Relaxed structures from a DFT study of these cases:
- Hf(NO3)4 adsorbed on a full inhibitor layer of acetic acid (bound by AcOH → C2H3O2* + ½ H2; 7.4 per nm²) on bare W(110)
- the reaction Hf(NO3)4 → HfN4O12* (with its ring open) at a full inhibitor layer of acetic acid (bound by AcOH → C2H3O2* + ½ H2; 7.4 per nm²) on bare W(110)
- the reaction [C2H3O2]* + Hf(NO3)4 → NO3* + [C2H3O2]Hf(NO3)3* at a full inhibitor layer of acetic acid (bound by AcOH → C2H3O2* + ½ H2; 7.4 per nm²) on bare W(110)
- Hf(NO3)4 adsorbed on a full inhibitor layer of acetic acid (bound by AcOH → C2H3O2* + ½ H2; 7.4 per nm²), less one molecule per cell, on bare W(110)
- the reaction Hf(NO3)4 → HfN4O12* (with its ring open) at a full inhibitor layer of acetic acid (bound by AcOH → C2H3O2* + ½ H2; 7.4 per nm²), less one molecule per cell, on bare W(110)

They can include metastable forms and reference structures, such as a clean host or a free molecule. Learned potentials proposed many of the starting structures, and made any amorphous part.

A slab (C22H33HfN4O34W84), relaxed in r2SCAN+rVV10 with the first 42 atoms held:
178
Lattice="12.9382 0 0 -5.9863 11.47 0 0 0 30" pbc="T T F"
W 3.862 0.273 6
W 11.586 0.819 6
W 6.373 1.365 6
W 1.159 1.912 6
W 8.883 2.458 6
W 3.669 3.004 6
W -1.545 3.55 6
W 6.179 4.096 6
W 0.965 4.643 6
W 8.69 5.189 6
W 3.476 5.735 6
W -1.738 6.281 6
W 5.986 6.827 6
W 0.772 7.374 6
W 8.497 7.92 6
W 3.283 8.466 6
W -1.931 9.012 6
W 5.793 9.558 6
W 0.579 10.104 6
W -4.635 10.651 6
W 3.09 11.197 6
W 0 0 8.235
W 7.724 0.546 8.235
W 2.51 1.092 8.235
W 10.235 1.639 8.235
W 5.021 2.185 8.235
W -0.193 2.731 8.235
W 7.531 3.277 8.235
W 2.317 3.823 8.235
W 10.042 4.37 8.235
W 4.828 4.916 8.235
W -0.386 5.462 8.235
W 7.338 6.008 8.235
W 2.124 6.554 8.235
W -3.09 7.101 8.235
W 4.635 7.647 8.235
W -0.579 8.193 8.235
W 7.145 8.739 8.235
W 1.931 9.285 8.235
W -3.283 9.832 8.235
W 4.441 10.378 8.235
W -0.772 10.924 8.235
W -1.554 3.553 10.448
W -1.928 9.012 10.449
W 3.857 0.274 10.465
W 11.586 0.813 10.456
W 6.37 1.365 10.481
W 1.159 1.918 10.458
W 8.88 2.455 10.457
W 3.674 3.013 10.469
W 6.171 4.092 10.477
W 0.974 4.64 10.462
W 8.679 5.192 10.457
W 3.483 5.731 10.469
W -1.728 6.286 10.454
W 5.976 6.823 10.474
W 0.777 7.37 10.477
W 8.5 7.92 10.455
W 3.282 8.463 10.467
W 5.797 9.563 10.472
W 0.579 10.106 10.461
W -4.627 10.652 10.458
W 3.088 11.195 10.453
W -0.213 2.735 12.63
W 10.037 4.369 12.637
W 12.924 0.024 12.659
W 7.727 0.523 12.681
W 2.528 1.08 12.67
W 10.194 1.659 12.661
W 5.025 2.178 12.694
W 7.513 3.268 12.672
W 2.293 3.831 12.69
W -0.397 5.474 12.655
W 7.361 5.981 12.66
W 2.141 6.544 12.683
W -3.094 7.122 12.654
W 4.667 7.656 12.675
W -0.58 8.186 12.683
W 7.155 8.764 12.655
W 1.971 9.259 12.663
W -3.291 9.828 12.682
W 4.44 10.404 12.676
W -0.754 10.888 12.657
W 4.809 4.928 12.789
O 12.706 0.012 14.717
O 2.517 0.826 14.738
O 10.156 1.947 14.726
O -0.112 2.85 14.689
O 7.333 3.12 14.731
O 1.958 3.642 14.726
O 9.979 4.162 14.697
O 4.798 4.987 14.741
O -0.431 5.684 14.711
O 7.656 6.066 14.697
O -3.264 6.98 14.703
O -0.626 7.9 14.747
O 6.967 8.686 14.713
O 2.051 9.017 14.727
O -3.276 10.077 14.735
O 4.646 10.678 14.739
O -0.542 10.896 14.715
O 7.509 0.257 14.755
O 5.286 2.251 14.77
O 2.248 6.804 14.764
O 4.907 7.857 14.755
C 10.014 3.058 15.318
C 0.914 3.24 15.32
C 8.659 6.519 15.316
C -0.6 6.777 15.335
C 2.26 7.932 15.347
C 5.93 8.317 15.349
C -3.353 11.185 15.342
C 0.528 11.188 15.33
C 5.638 11.211 15.323
C 6.332 2.661 15.363
C 4.84 5.084 16.049
H 3.555 3.447 16.465
H 2.792 5.016 16.508
O 5.756 5.617 16.649
C 11.532 0.118 16.759
H 11.676 1.193 16.824
C 9.87 3.103 16.8
C 0.856 3.21 16.81
C 3.694 4.477 16.788
C 8.676 6.552 16.805
C -0.755 6.702 16.813
C 2.541 7.995 16.813
C 5.925 8.478 16.832
C 0.588 10.837 16.78
C -3.317 11.194 16.834
C 6.425 2.588 16.852
H 0.382 9.77 16.867
H 7.25 1.932 17.127
H -0.107 2.839 17.138
H 9.041 3.758 17.06
H -1.438 5.892 17.06
H 3.273 7.239 17.088
H 8.877 7.575 17.129
H 2.905 8.987 17.067
H 5.066 9.074 17.13
H 3.29 0.552 17.182
H 9.699 2.115 17.215
H 1.641 2.563 17.205
H 10.77 3.53 17.249
H 1.017 4.208 17.217
H 9.496 5.937 17.172
H 7.735 6.196 17.207
H -1.12 7.641 17.222
H 6.843 8.96 17.157
H -2.937 10.248 17.213
H 1.562 11.067 17.205
H 4.575 11.325 17.175
H -4.326 11.355 17.221
H 5.5 2.216 17.285
H 6.643 3.576 17.256
H 0.195 6.441 17.28
H 5.829 7.502 17.301
H 6.34 11.129 17.344
H -0.192 11.363 17.33
H 1.635 7.81 17.393
H 3.87 4.544 17.86
O -0.746 1.868 19.358
O 1.303 5.573 19.403
O -0.744 4.757 19.519
O 0.382 0.015 19.741
O 9.838 3.513 19.814
N 0.491 4.854 19.917
O 8.137 2.129 19.979
N -0.15 1.011 20.138
N 9.208 2.51 20.346
O 0.739 4.073 20.919
Hf -1.285 3.231 20.988
O 9.894 1.959 21.297
O -0.197 1.37 21.376
O -2.036 4.908 22.154
O -1.066 3.262 23.143
N -1.646 4.416 23.295
O -1.799 4.954 24.341

A slab (C22H33HfN4O34W84), relaxed in r2SCAN+rVV10 with the first 42 atoms held:
178
Lattice="12.9382 0 0 -5.9863 11.47 0 0 0 30" pbc="T T F"
W 3.862 0.273 6
W 11.586 0.819 6
W 6.373 1.365 6
W 1.159 1.912 6
W 8.883 2.458 6
W 3.669 3.004 6
W -1.545 3.55 6
W 6.179 4.096 6
W 0.965 4.643 6
W 8.69 5.189 6
W 3.476 5.735 6
W -1.738 6.281 6
W 5.986 6.827 6
W 0.772 7.374 6
W 8.497 7.92 6
W 3.283 8.466 6
W -1.931 9.012 6
W 5.793 9.558 6
W 0.579 10.104 6
W -4.635 10.651 6
W 3.09 11.197 6
W 0 0 8.235
W 7.724 0.546 8.235
W 2.51 1.092 8.235
W 10.235 1.639 8.235
W 5.021 2.185 8.235
W -0.193 2.731 8.235
W 7.531 3.277 8.235
W 2.317 3.823 8.235
W 10.042 4.37 8.235
W 4.828 4.916 8.235
W -0.386 5.462 8.235
W 7.338 6.008 8.235
W 2.124 6.554 8.235
W -3.09 7.101 8.235
W 4.635 7.647 8.235
W -0.579 8.193 8.235
W 7.145 8.739 8.235
W 1.931 9.285 8.235
W -3.283 9.832 8.235
W 4.441 10.378 8.235
W -0.772 10.924 8.235
W -1.554 3.553 10.448
W -1.929 9.011 10.449
W 3.856 0.274 10.466
W 11.587 0.813 10.455
W 6.37 1.365 10.481
W 1.16 1.918 10.458
W 8.881 2.456 10.456
W 3.673 3.013 10.47
W 6.172 4.092 10.476
W 0.973 4.641 10.463
W 8.68 5.192 10.456
W 3.482 5.731 10.469
W -1.729 6.286 10.455
W 5.977 6.823 10.474
W 0.777 7.371 10.477
W 8.5 7.919 10.456
W 3.282 8.463 10.467
W 5.797 9.563 10.473
W 0.578 10.106 10.461
W -4.627 10.652 10.459
W 3.089 11.194 10.452
W -0.213 2.736 12.631
W 10.038 4.368 12.637
W -0.013 0.025 12.658
W 7.73 0.524 12.679
W 2.528 1.081 12.671
W 10.196 1.658 12.657
W 5.025 2.179 12.692
W 7.513 3.27 12.669
W 2.292 3.833 12.694
W -0.4 5.474 12.656
W 7.36 5.98 12.661
W 2.141 6.545 12.683
W -3.096 7.119 12.656
W 4.666 7.655 12.675
W -0.582 8.186 12.683
W 7.155 8.763 12.656
W 1.971 9.26 12.662
W -3.291 9.827 12.683
W 4.441 10.404 12.677
W -0.754 10.888 12.657
W 4.809 4.928 12.786
O 12.711 0.017 14.717
O 7.512 0.26 14.748
O 2.521 0.827 14.738
O 10.158 1.942 14.715
O -0.118 2.851 14.691
O 7.333 3.119 14.731
O 1.95 3.647 14.733
O 9.979 4.157 14.695
O 4.798 4.984 14.737
O -0.431 5.684 14.718
O 7.653 6.062 14.697
O -3.267 6.977 14.705
O 6.964 8.685 14.716
O 2.05 9.019 14.722
O -3.272 10.079 14.736
O 4.651 10.682 14.741
O -0.539 10.9 14.712
O 5.287 2.249 14.768
O 2.249 6.806 14.764
O -0.624 7.901 14.752
O 4.904 7.859 14.753
C 10.008 3.05 15.312
C 0.907 3.241 15.325
C 8.656 6.516 15.317
C -0.589 6.779 15.339
C 2.261 7.935 15.345
C 5.925 8.317 15.349
C -3.348 11.187 15.343
C 0.531 11.194 15.327
C 5.643 11.217 15.323
C 6.332 2.659 15.361
C 4.846 5.073 16.046
H 3.563 3.418 16.432
H 2.815 4.989 16.55
O 5.748 5.63 16.645
C 11.537 0.123 16.763
H 11.696 1.196 16.831
C 9.831 3.078 16.788
C 0.851 3.191 16.817
C 3.719 4.433 16.788
C 8.673 6.542 16.807
C -0.725 6.707 16.823
C 2.537 8.007 16.81
C 5.915 8.48 16.832
C 0.598 10.849 16.775
C -3.307 11.197 16.834
C 6.422 2.589 16.852
H 0.411 9.779 16.868
H 8.994 3.728 17.03
H 7.251 1.936 17.127
H -0.132 2.875 17.148
H -1.488 5.971 17.07
H 3.251 7.237 17.096
H 8.959 7.541 17.139
H 2.918 8.993 17.062
H 5.073 9.105 17.121
H 3.299 0.555 17.181
H 9.651 2.084 17.184
H 1.593 2.488 17.195
H 1.078 4.164 17.249
H 9.437 5.853 17.167
H 7.71 6.251 17.209
H -0.988 7.674 17.245
H 6.846 8.933 17.163
H -2.925 10.252 17.213
H 1.568 11.091 17.2
H 4.577 11.343 17.176
H -4.315 11.361 17.224
H 5.497 2.212 17.281
H 10.719 3.498 17.268
H 6.63 3.58 17.254
H 0.208 6.35 17.261
H 5.784 7.51 17.304
H 6.342 11.114 17.338
H -0.192 11.361 17.325
H 1.624 7.858 17.388
H 3.925 4.462 17.857
O 9.139 0.476 19.181
O 0.42 1.019 19.449
O 11.49 2.19 19.477
O 2.286 9.947 19.532
O 9.054 3.362 19.686
N 12.271 1.241 19.902
O 6.975 4.04 19.926
N 2.767 10.96 19.949
N 7.878 3.326 20.24
O 11.726 0.558 20.858
Hf 9.858 1.704 20.855
O 7.806 2.413 21.157
O 2.978 11.211 21.197
O 10.717 3.284 22.084
O 9.936 1.509 23.014
N 10.505 2.66 23.207
O 10.799 3.09 24.273

A slab (C22H33HfN4O34W84), relaxed in r2SCAN+rVV10 with the first 42 atoms held:
178
Lattice="12.9382 0 0 -5.9863 11.47 0 0 0 30" pbc="T T F"
W 3.862 0.273 6
W 11.586 0.819 6
W 6.373 1.365 6
W 1.159 1.912 6
W 8.883 2.458 6
W 3.669 3.004 6
W -1.545 3.55 6
W 6.179 4.096 6
W 0.965 4.643 6
W 8.69 5.189 6
W 3.476 5.735 6
W -1.738 6.281 6
W 5.986 6.827 6
W 0.772 7.374 6
W 8.497 7.92 6
W 3.283 8.466 6
W -1.931 9.012 6
W 5.793 9.558 6
W 0.579 10.104 6
W -4.635 10.651 6
W 3.09 11.197 6
W 0 0 8.235
W 7.724 0.546 8.235
W 2.51 1.092 8.235
W 10.235 1.639 8.235
W 5.021 2.185 8.235
W -0.193 2.731 8.235
W 7.531 3.277 8.235
W 2.317 3.823 8.235
W 10.042 4.37 8.235
W 4.828 4.916 8.235
W -0.386 5.462 8.235
W 7.338 6.008 8.235
W 2.124 6.554 8.235
W -3.09 7.101 8.235
W 4.635 7.647 8.235
W -0.579 8.193 8.235
W 7.145 8.739 8.235
W 1.931 9.285 8.235
W -3.283 9.832 8.235
W 4.441 10.378 8.235
W -0.772 10.924 8.235
W 6.341 1.362 10.444
W 8.901 2.475 10.442
W -1.543 3.557 10.437
W 0.981 4.631 10.449
W -1.733 6.288 10.447
W 3.858 0.26 10.483
W 11.576 0.813 10.471
W 1.163 1.911 10.455
W 3.678 3.003 10.457
W 6.179 4.101 10.462
W 8.687 5.206 10.451
W 3.489 5.726 10.461
W 5.975 6.826 10.469
W 0.779 7.371 10.481
W 8.496 7.925 10.459
W 3.271 8.459 10.482
W -1.926 9.022 10.478
W 5.78 9.557 10.471
W 0.56 10.097 10.494
W -4.632 10.649 10.469
W 3.065 11.186 10.476
W 12.91 0.024 12.641
W 7.694 0.588 12.587
W -0.172 2.73 12.644
W 7.561 3.289 12.609
W 10.05 4.394 12.643
W -0.384 5.426 12.621
W 2.556 1.097 12.668
W 10.26 1.734 12.689
W 5.061 2.148 12.662
W 2.33 3.795 12.681
W 7.367 5.992 12.665
W 2.158 6.506 12.675
W -3.111 7.141 12.676
W 4.655 7.646 12.685
W -0.605 8.101 12.693
W 7.108 8.746 12.661
W -3.345 9.846 12.698
W 4.467 10.361 12.749
W 4.832 4.898 12.77
W 1.951 9.141 12.792
W -0.772 10.897 12.856
O 9.269 0.312 13.688
O 1.047 10.659 13.791
O 7.464 3.027 14.646
O 12.757 0.057 14.712
O 2.425 0.89 14.715
O 5.389 2.237 14.728
O 0.001 2.828 14.692
O 2.051 3.655 14.709
O 10.002 4.309 14.712
O 4.847 4.934 14.706
O -0.395 5.51 14.668
O 7.656 6.049 14.694
O 2.253 6.539 14.738
O -3.303 7.039 14.717
O -0.568 7.71 14.747
O 6.932 8.639 14.722
O -3.605 10.14 14.741
O 10.379 2.13 14.781
O 4.899 7.752 14.756
O 4.84 10.458 14.842
O 2.136 8.751 14.879
O -1.04 10.987 14.953
C 6.447 2.625 15.301
C 1.019 3.243 15.317
C 8.63 6.545 15.327
C -0.556 6.581 15.323
C -3.683 11.257 15.332
C 10.146 3.221 15.357
C 2.275 7.62 15.415
C 5.897 8.254 15.356
C 5.74 11.167 15.364
H -2.11 8.865 15.901
C 4.911 4.993 16.024
C -0.875 10.612 16.144
H 3.755 3.227 16.34
H 2.945 4.747 16.631
O 5.75 5.647 16.61
C -1.542 9.385 16.656
C 11.578 0.147 16.778
H 11.867 1.194 16.822
C 6.573 2.62 16.773
C 0.97 3.247 16.81
C 10.006 3.246 16.842
C 3.882 4.217 16.769
C -0.758 6.433 16.796
C 8.627 6.596 16.815
C 5.855 8.465 16.832
C -3.932 11.328 16.801
C 2.478 7.509 16.887
H 1.238 0.551 16.976
H 7.394 1.95 17.034
H -0.766 5.378 17.047
H -0.743 8.76 17.036
O -0.175 11.265 16.982
H 10.546 0.038 17.099
H 6.838 3.616 17.126
H 9.207 3.927 17.121
H -1.706 6.876 17.084
H 3.55 7.459 17.077
H 8.813 7.624 17.132
H 4.991 9.084 17.073
H 5.655 2.276 17.228
H 9.79 2.251 17.223
H 1.811 2.698 17.229
H 0.037 2.812 17.154
H 1.043 4.267 17.185
H 9.447 5.993 17.2
H 7.686 6.235 17.212
H 6.766 8.956 17.162
H -4.182 10.352 17.209
H 2.931 0.256 17.32
H 10.928 3.614 17.298
H 2.05 6.585 17.267
H 5.748 7.515 17.347
H 0.012 6.936 17.378
H 2.071 8.366 17.411
H 6.245 11.06 17.446
H -2.167 9.653 17.502
H 4.143 4.18 17.824
O 2.292 10.58 17.8
N 8.371 0.343 17.895
Hf 0.61 11.242 19.014
O 4.934 1.282 19.186
O 0.422 9.065 19.254
N -0.854 9.007 19.525
O -1.429 10.132 19.499
N 5.671 2.211 19.696
O -1.409 7.962 19.724
O 6.9 1.87 19.801
O 5.247 3.287 20.005
O 2.301 10.964 20.413
O 0.328 11.095 21.237
N 1.583 10.985 21.49
O 2.04 10.907 22.585

A slab (C20H30HfN4O32W84), relaxed in r2SCAN+rVV10 with the first 42 atoms held:
171
Lattice="12.9382 0 0 -5.9863 11.47 0 0 0 30" pbc="T T F"
W 3.862 0.273 6
W 11.586 0.819 6
W 6.373 1.365 6
W 1.159 1.912 6
W 8.883 2.458 6
W 3.669 3.004 6
W -1.545 3.55 6
W 6.179 4.096 6
W 0.965 4.643 6
W 8.69 5.189 6
W 3.476 5.735 6
W -1.738 6.281 6
W 5.986 6.827 6
W 0.772 7.374 6
W 8.497 7.92 6
W 3.283 8.466 6
W -1.931 9.012 6
W 5.793 9.558 6
W 0.579 10.104 6
W -4.635 10.651 6
W 3.09 11.197 6
W 0 0 8.235
W 7.724 0.546 8.235
W 2.51 1.092 8.235
W 10.235 1.639 8.235
W 5.021 2.185 8.235
W -0.193 2.731 8.235
W 7.531 3.277 8.235
W 2.317 3.823 8.235
W 10.042 4.37 8.235
W 4.828 4.916 8.235
W -0.386 5.462 8.235
W 7.338 6.008 8.235
W 2.124 6.554 8.235
W -3.09 7.101 8.235
W 4.635 7.647 8.235
W -0.579 8.193 8.235
W 7.145 8.739 8.235
W 1.931 9.285 8.235
W -3.283 9.832 8.235
W 4.441 10.378 8.235
W -0.772 10.924 8.235
W 3.859 0.273 10.467
W 11.591 0.816 10.469
W 6.376 1.364 10.484
W 1.156 1.919 10.469
W 8.887 2.456 10.465
W 3.672 3.005 10.457
W -1.552 3.548 10.466
W 6.18 4.087 10.466
W 0.966 4.639 10.466
W 8.683 5.189 10.462
W 3.478 5.735 10.467
W -1.736 6.284 10.464
W 5.973 6.812 10.451
W 0.771 7.369 10.48
W 8.495 7.923 10.457
W 3.278 8.465 10.464
W -1.928 9.015 10.452
W 5.798 9.562 10.464
W 0.578 10.109 10.464
W -4.621 10.671 10.453
W 3.092 11.194 10.457
W 7.154 8.75 12.535
W 12.931 0.001 12.682
W 7.737 0.534 12.689
W 2.528 1.079 12.677
W 10.218 1.646 12.677
W 5.012 2.2 12.688
W -0.181 2.725 12.677
W 7.51 3.292 12.676
W 2.316 3.838 12.684
W 10.034 4.358 12.673
W 4.812 4.936 12.681
W -0.415 5.468 12.669
W 7.345 6.011 12.658
W 2.115 6.551 12.677
W -3.109 7.114 12.656
W 4.676 7.653 12.667
W -0.591 8.192 12.684
W 1.958 9.269 12.667
W -3.291 9.83 12.685
W 4.451 10.367 12.687
W -0.755 10.902 12.663
O 2.517 0.818 14.739
O 10.245 1.898 14.742
O 0.041 2.858 14.744
O 7.294 3.222 14.737
O 2.102 3.703 14.733
O 9.991 4.112 14.748
O 4.887 5.225 14.738
O -0.47 5.685 14.733
O 7.533 6.302 14.747
O -3.296 7.006 14.728
O 1.97 9.034 14.727
O -3.285 10.068 14.749
O 4.634 10.507 14.749
O -0.552 10.969 14.715
O 7.497 0.335 14.762
O 5.231 2.387 14.758
O 2.141 6.815 14.758
O 4.792 7.452 14.758
O -0.662 7.903 14.756
O 6.73 11.258 14.764
C 10.106 3.002 15.349
C 1.084 3.264 15.344
C 8.575 6.719 15.34
C -0.645 6.78 15.346
C 2.103 7.939 15.349
C 0.498 11.31 15.343
C 6.246 2.859 15.354
C 4.882 6.334 15.353
C 5.666 10.904 15.362
C -3.347 11.183 15.351
C 6.246 2.984 16.84
C 10.103 2.987 16.842
C 1.112 3.227 16.832
C 5.003 6.299 16.84
C -0.84 6.714 16.826
C 8.515 6.939 16.819
C 2.231 8.003 16.834
C 0.494 11.105 16.818
C -3.293 11.2 16.838
C 5.651 10.921 16.856
H -1.632 5.995 17.038
H 0.121 10.104 17.027
H 6.621 3.968 17.114
H 5.983 5.901 17.096
H 7.644 7.553 17.055
H 3.059 8.67 17.079
H 12.137 0.341 17.236
H 3.137 0.66 17.187
H 9.69 2.049 17.209
H 0.67 2.3 17.194
H 11.135 3.064 17.194
H 2.135 3.316 17.188
H 9.54 3.832 17.233
H 0.523 4.062 17.222
H -3.523 7.434 17.169
H -1.099 7.69 17.232
H 6.198 10.052 17.233
H -2.729 10.344 17.206
H 4.629 10.877 17.225
H -4.31 11.148 17.235
H 1.487 11.238 17.242
H 5.779 0.323 17.293
H 6.938 2.255 17.264
H 5.252 2.833 17.256
H 4.258 5.624 17.263
H 8.392 5.986 17.339
H 0.069 6.35 17.308
H 2.397 7.021 17.264
H 4.9 7.292 17.269
H 1.333 8.442 17.266
O 2.448 5.428 19.213
O 3.493 3.485 19.257
O 4.421 0.964 19.431
O 1.524 1.316 19.403
N 2.665 4.369 19.735
O -1.106 10.29 19.665
N -1.646 11.288 20.046
O 12.487 0.653 20.113
N 0.648 1.069 20.336
Hf 3.069 1.997 20.805
O 2.094 3.959 20.821
O -2.389 11.36 21.103
O 1.109 1.329 21.513
O 4.911 2.742 21.699
N 4.467 2.661 22.921
O 3.247 2.212 22.954
O 5.098 2.961 23.882

A slab (C20H30HfN4O32W84), relaxed in r2SCAN+rVV10 with the first 42 atoms held:
171
Lattice="12.9382 0 0 -5.9863 11.47 0 0 0 30" pbc="T T F"
W 3.862 0.273 6
W 11.586 0.819 6
W 6.373 1.365 6
W 1.159 1.912 6
W 8.883 2.458 6
W 3.669 3.004 6
W -1.545 3.55 6
W 6.179 4.096 6
W 0.965 4.643 6
W 8.69 5.189 6
W 3.476 5.735 6
W -1.738 6.281 6
W 5.986 6.827 6
W 0.772 7.374 6
W 8.497 7.92 6
W 3.283 8.466 6
W -1.931 9.012 6
W 5.793 9.558 6
W 0.579 10.104 6
W -4.635 10.651 6
W 3.09 11.197 6
W 0 0 8.235
W 7.724 0.546 8.235
W 2.51 1.092 8.235
W 10.235 1.639 8.235
W 5.021 2.185 8.235
W -0.193 2.731 8.235
W 7.531 3.277 8.235
W 2.317 3.823 8.235
W 10.042 4.37 8.235
W 4.828 4.916 8.235
W -0.386 5.462 8.235
W 7.338 6.008 8.235
W 2.124 6.554 8.235
W -3.09 7.101 8.235
W 4.635 7.647 8.235
W -0.579 8.193 8.235
W 7.145 8.739 8.235
W 1.931 9.285 8.235
W -3.283 9.832 8.235
W 4.441 10.378 8.235
W -0.772 10.924 8.235
W 3.858 0.274 10.467
W 11.591 0.816 10.468
W 6.376 1.365 10.484
W 1.157 1.919 10.469
W 8.887 2.456 10.467
W 3.67 3.005 10.457
W -1.553 3.548 10.466
W 6.18 4.087 10.468
W 0.966 4.639 10.467
W 8.683 5.189 10.463
W 3.477 5.735 10.467
W -1.736 6.283 10.464
W 5.973 6.811 10.451
W 0.772 7.37 10.479
W 8.495 7.922 10.457
W 3.279 8.465 10.464
W -1.928 9.014 10.451
W 5.798 9.562 10.464
W 0.579 10.109 10.464
W -4.62 10.672 10.453
W 3.094 11.194 10.457
W 7.155 8.748 12.535
W 12.933 0.001 12.679
W 7.736 0.535 12.69
W 2.528 1.078 12.679
W 10.218 1.645 12.68
W 5.011 2.198 12.687
W -0.182 2.724 12.675
W 7.509 3.292 12.681
W 2.315 3.837 12.687
W 10.033 4.358 12.674
W 4.811 4.936 12.681
W -0.415 5.469 12.669
W 7.345 6.011 12.66
W 2.115 6.551 12.676
W -3.109 7.114 12.657
W 4.677 7.652 12.667
W -0.592 8.192 12.681
W 1.959 9.27 12.666
W -3.291 9.829 12.682
W 4.452 10.368 12.688
W -0.755 10.901 12.663
O 2.518 0.812 14.741
O 10.257 1.899 14.748
O 0.032 2.865 14.743
O 7.283 3.226 14.748
O 2.093 3.708 14.733
O 10.002 4.112 14.747
O 4.885 5.224 14.738
O -0.467 5.691 14.735
O 7.537 6.294 14.75
O -3.293 6.997 14.729
O 1.972 9.037 14.723
O -3.285 10.062 14.745
O -0.553 10.968 14.714
O 7.495 0.335 14.761
O 5.223 2.384 14.755
O 2.142 6.819 14.759
O 4.794 7.45 14.757
O -0.659 7.909 14.751
O 4.642 10.501 14.751
O 6.739 11.25 14.758
C 1.067 3.286 15.344
C 8.584 6.693 15.344
C -0.639 6.789 15.345
C 2.106 7.944 15.347
C -3.346 11.175 15.349
C 0.496 11.31 15.341
C 6.228 2.868 15.356
C 10.135 3.005 15.352
C 4.88 6.332 15.353
C 5.68 10.89 15.361
C 6.19 3.018 16.841
C 10.119 3.013 16.845
C 1.1 3.291 16.832
C 4.995 6.297 16.84
C -0.828 6.735 16.825
C 8.548 6.852 16.83
C 2.239 8.014 16.831
C 0.493 11.102 16.816
C -3.288 11.189 16.837
C 5.685 10.878 16.854
H -1.643 6.045 17.043
H 0.124 10.098 17.022
H 6.655 3.963 17.117
H 5.956 5.86 17.102
H 7.628 7.355 17.125
H 3.074 8.675 17.069
H 12.235 0.255 17.243
H 3.278 0.577 17.175
H 10.445 2.056 17.245
H 1.998 2.773 17.166
H 5.169 2.978 17.213
H 9.098 3.208 17.181
H 10.755 3.815 17.219
H 1.175 4.324 17.179
H -3.533 7.423 17.173
H -1.058 7.72 17.227
H 6.179 9.966 17.203
H -2.85 10.266 17.211
H 4.667 10.889 17.239
H 1.485 11.24 17.241
H -4.298 11.3 17.237
H 5.773 0.314 17.291
H 6.773 2.226 17.313
H 0.217 2.818 17.252
H 4.223 5.652 17.261
H 8.556 5.867 17.306
H 0.068 6.343 17.309
H 2.398 7.034 17.268
H 4.924 7.294 17.266
H 1.348 8.464 17.264
O 3.461 3.575 19.221
O 2.432 5.53 19.19
O 4.39 1.049 19.4
O 1.498 1.384 19.377
N 2.642 4.464 19.706
O -1.12 10.383 19.663
N -1.668 11.382 20.03
O 12.453 0.752 20.092
N 0.618 1.16 20.311
Hf 3.041 2.091 20.77
O 2.071 4.054 20.791
O -2.41 11.462 21.087
O 1.077 1.435 21.485
O 4.903 2.806 21.647
O 3.232 2.325 22.913
N 4.46 2.749 22.87
O 5.098 3.05 23.826
